Relaxed structures: R-3m SnSb2Te4(0001) on P63mc AlN(11-20)

5 cells of SnSb2Te4(0001) on 3 of AlN(11-20), with [10-10] along [1-101]; the film is strained by +3.7% and −4.9% in the plane and +1.0% along its normal. The learned potential PET-MAD placed the film on the substrate, for up to three pairs of terminations. DFT then relaxed up to 6 Å on each side of the interface, with the rest of the substrate held and the rest of the film rigid, and the same atoms of each slab alone.

The interface (72 Al, 72 N, 20 Sb, 10 Sn and 40 Te atoms), relaxed in r2SCAN+rVV10:
214
Lattice="4.9718 5.3721 0 -9.9436 5.3721 0 0 0 60.48" pbc="T T F"
N -4.349 4.478 7.805
N 0.623 4.478 7.805
N -6.837 6.269 7.804
N -1.865 6.269 7.804
N 3.107 6.269 7.804
N -4.349 9.85 7.805
Al -0.103 0.734 7.976
Al -7.559 4.64 7.972
Al -2.587 4.64 7.972
Al 2.385 4.64 7.972
Al -5.074 6.106 7.976
Al -0.103 6.106 7.976
Al -2.484 1.804 9.288
N 0.591 1.79 9.325
Al -4.971 3.568 9.287
N -1.895 3.582 9.323
Al 0.001 3.568 9.287
N 3.077 3.582 9.323
Al -7.456 7.176 9.288
N -4.381 7.162 9.325
Al -2.484 7.176 9.288
N 0.591 7.162 9.325
Al -4.971 8.94 9.287
N -1.895 8.954 9.323
Al -0.009 0.891 10.899
Al -7.466 4.482 10.899
N -4.394 4.468 10.88
Al -2.494 4.482 10.899
N 0.577 4.468 10.88
Al 2.478 4.482 10.899
N -6.881 6.277 10.88
Al -4.981 6.263 10.899
N -1.909 6.277 10.88
Al -0.009 6.263 10.899
N 3.063 6.277 10.88
N -4.394 9.84 10.88
Al -2.494 1.794 12.435
N 0.582 1.79 12.433
Al -4.98 3.579 12.434
N -1.904 3.582 12.432
Al -0.009 3.579 12.434
N 3.068 3.582 12.432
Al -7.466 7.166 12.435
N -4.39 7.162 12.433
Al -2.494 7.166 12.435
N 0.582 7.162 12.433
Al -4.98 8.951 12.434
N -1.904 8.954 12.432
Al -0.008 0.895 13.981
Al -7.466 4.477 13.981
N -4.392 4.477 13.981
Al -2.494 4.477 13.981
N 0.58 4.477 13.981
Al 2.478 4.477 13.981
N -6.878 6.267 13.981
Al -4.98 6.267 13.981
N -1.906 6.267 13.981
Al -0.008 6.267 13.981
N 3.066 6.267 13.981
N -4.392 9.849 13.981
Al -2.494 1.791 15.532
N 0.58 1.791 15.532
Al -4.98 3.581 15.532
N -1.906 3.581 15.532
Al -0.008 3.581 15.532
N 3.066 3.581 15.532
Al -7.466 7.163 15.532
N -4.392 7.163 15.532
Al -2.494 7.163 15.532
N 0.58 7.163 15.532
Al -4.98 8.954 15.532
N -1.906 8.954 15.532
Al -0.008 0.895 17.083
Al -7.466 4.477 17.083
N -4.392 4.477 17.083
Al -2.494 4.477 17.083
N 0.58 4.477 17.083
Al 2.478 4.477 17.083
N -6.878 6.267 17.083
Al -4.98 6.267 17.083
N -1.906 6.267 17.083
Al -0.008 6.267 17.083
N 3.066 6.267 17.083
N -4.392 9.849 17.083
Al -2.494 1.791 18.634
N 0.58 1.791 18.634
Al -4.98 3.581 18.634
N -1.906 3.581 18.634
Al -0.008 3.581 18.634
N 3.066 3.581 18.634
Al -7.466 7.163 18.634
N -4.392 7.163 18.634
Al -2.494 7.163 18.634
N 0.58 7.163 18.634
Al -4.98 8.954 18.634
N -1.906 8.954 18.634
Al -0.008 0.894 20.187
Al -7.467 4.478 20.184
N -4.388 4.48 20.179
Al -2.491 4.478 20.185
N 0.58 4.474 20.188
Al 2.477 4.475 20.187
N -6.877 6.268 20.184
Al -4.98 6.269 20.186
N -1.905 6.268 20.187
Al -0.008 6.265 20.185
N 3.067 6.266 20.184
N -4.392 9.848 20.186
Al -2.492 1.791 21.726
N 0.577 1.779 21.742
Al -4.977 3.578 21.712
N -1.906 3.587 21.736
Al -0.006 3.574 21.734
N 3.062 3.586 21.736
Al -7.467 7.166 21.729
N -4.391 7.16 21.736
Al -2.493 7.17 21.731
N 0.579 7.154 21.736
Al -4.985 8.95 21.73
N -1.904 8.961 21.733
Al 0.001 0.879 23.327
Al -7.468 4.484 23.31
N -4.37 4.492 23.275
Al -2.474 4.495 23.316
N 0.594 4.472 23.302
Al 2.485 4.471 23.328
Al -0.004 6.248 23.319
N -6.862 6.256 23.284
Al -4.971 6.269 23.314
N -1.898 6.275 23.301
N 3.077 6.255 23.296
N -4.386 9.842 23.296
Al -5.074 3.44 24.608
Al -2.567 1.937 24.659
Al -0.054 3.444 24.717
Al -7.526 7.248 24.707
Al -2.561 7.278 24.729
Al -5.05 8.848 24.726
N 0.624 1.764 24.824
N 3.095 3.548 24.805
N -1.846 3.586 24.792
N -4.36 7.172 24.819
N 0.617 7.182 24.789
N -1.871 8.955 24.798
Te -5.918 5.892 27.016
Te -4.787 10.087 27.309
Te 1.11 3.842 27.397
Te -1.776 6.824 27.444
Te -2.768 2.478 27.511
Sb -7.402 4.099 28.843
Sb -6.339 8.187 28.88
Sb -0.448 1.999 29.108
Sb -3.455 5.154 29.086
Sb 0.628 6.124 29.182
Te -4.141 7.421 30.944
Te -1.24 4.21 30.981
Te 2.845 5.245 31.049
Te -5.155 3.108 31.146
Te -8.087 6.301 31.089
Sn -2.783 2.29 32.94
Sn 1.194 3.365 32.94
Sn -5.766 5.514 32.94
Sn -1.789 6.588 32.94
Sn -4.772 9.811 32.94
Te -0.456 1.552 34.839
Te -3.439 4.775 34.839
Te 0.538 5.85 34.839
Te -6.422 7.999 34.839
Te -2.445 9.073 34.839
Sb -5.084 2.946 36.832
Sb -1.106 4.02 36.832
Sb 2.871 5.095 36.832
Sb -8.067 6.169 36.832
Sb -4.089 7.243 36.832
Te -2.748 2.198 38.496
Te 1.229 3.272 38.496
Te -5.731 5.421 38.496
Te -1.754 6.496 38.496
Te -4.737 9.719 38.496
Te -0.491 1.665 41.634
Te -3.474 4.888 41.634
Te 0.503 5.963 41.634
Te -6.457 8.112 41.634
Te -2.48 9.186 41.634
Sb -5.119 3.066 43.299
Sb -1.142 4.14 43.299
Sb 2.835 5.215 43.299
Sb -8.102 6.289 43.299
Sb -4.125 7.363 43.299
Te -2.791 2.316 45.291
Te 1.187 3.39 45.291
Te -5.774 5.539 45.291
Te -1.797 6.613 45.291
Te -4.78 9.836 45.291
Sn -0.463 1.574 47.19
Sn -3.446 4.797 47.19
Sn 0.531 5.872 47.19
Sn -6.429 8.021 47.19
Sn -2.452 9.095 47.19
Te -5.068 2.897 49.071
Te -1.091 3.971 49.071
Te 2.887 5.045 49.071
Te -8.051 6.12 49.071
Te -4.074 7.194 49.071
Sb -2.711 2.08 51.065
Sb 1.267 3.154 51.065
Sb -5.694 5.303 51.065
Sb -1.716 6.377 51.065
Sb -4.699 9.601 51.065
Te -0.374 1.316 52.733
Te -3.357 4.539 52.733
Te 0.621 5.614 52.733
Te -6.34 7.763 52.733
Te -2.363 8.837 52.733

The strained slab of R-3m SnSb2Te4(0001) alone (20 Sb, 10 Sn and 40 Te atoms), relaxed in r2SCAN+rVV10:
70
Lattice="4.9718 5.3721 0 -9.9436 5.3721 0 0 0 38.4" pbc="T T F"
Te -2.85 2.56 6.532
Te 1.127 3.634 6.529
Te -5.834 5.783 6.529
Te -1.854 6.859 6.53
Te -4.839 10.081 6.529
Sb -0.508 1.799 8.2
Sb -3.491 5.024 8.2
Sb 0.486 6.097 8.201
Sb -6.475 8.246 8.2
Sb -2.498 9.321 8.2
Te -5.121 3.132 10.197
Te -1.145 4.204 10.196
Te 2.834 5.28 10.196
Te -8.106 6.354 10.198
Te -4.128 7.428 10.196
Sn -2.761 2.299 12.078
Sn 1.216 3.373 12.078
Sn -5.744 5.522 12.078
Sn -1.767 6.596 12.078
Sn -4.75 9.819 12.078
Te -0.434 1.56 13.977
Te -3.417 4.784 13.977
Te 0.56 5.858 13.977
Te -6.4 8.007 13.977
Te -2.423 9.081 13.977
Sb -5.062 2.954 15.97
Sb -1.084 4.028 15.97
Sb 2.893 5.103 15.97
Sb -8.045 6.177 15.97
Sb -4.067 7.252 15.97
Te -2.726 2.206 17.634
Te 1.251 3.281 17.634
Te -5.709 5.429 17.634
Te -1.732 6.504 17.634
Te -4.715 9.727 17.634
Te -0.469 1.673 20.772
Te -3.452 4.897 20.772
Te 0.526 5.971 20.772
Te -6.435 8.12 20.772
Te -2.457 9.194 20.772
Sb -5.097 3.074 22.437
Sb -1.12 4.148 22.437
Sb 2.858 5.223 22.437
Sb -8.08 6.297 22.437
Sb -4.103 7.372 22.437
Te -2.769 2.324 24.429
Te 1.209 3.398 24.429
Te -5.752 5.547 24.429
Te -1.774 6.621 24.429
Te -4.757 9.845 24.429
Sn -0.441 1.582 26.328
Sn -3.424 4.806 26.328
Sn 0.553 5.88 26.328
Sn -6.407 8.029 26.328
Sn -2.43 9.103 26.328
Te -5.046 2.905 28.209
Te -1.069 3.979 28.209
Te 2.909 5.054 28.209
Te -8.029 6.128 28.209
Te -4.052 7.203 28.209
Sb -2.689 2.088 30.203
Sb 1.289 3.162 30.203
Sb -5.672 5.311 30.203
Sb -1.694 6.386 30.203
Sb -4.677 9.609 30.203
Te -0.352 1.324 31.871
Te -3.335 4.548 31.871
Te 0.643 5.622 31.871
Te -6.318 7.771 31.871
Te -2.34 8.845 31.871
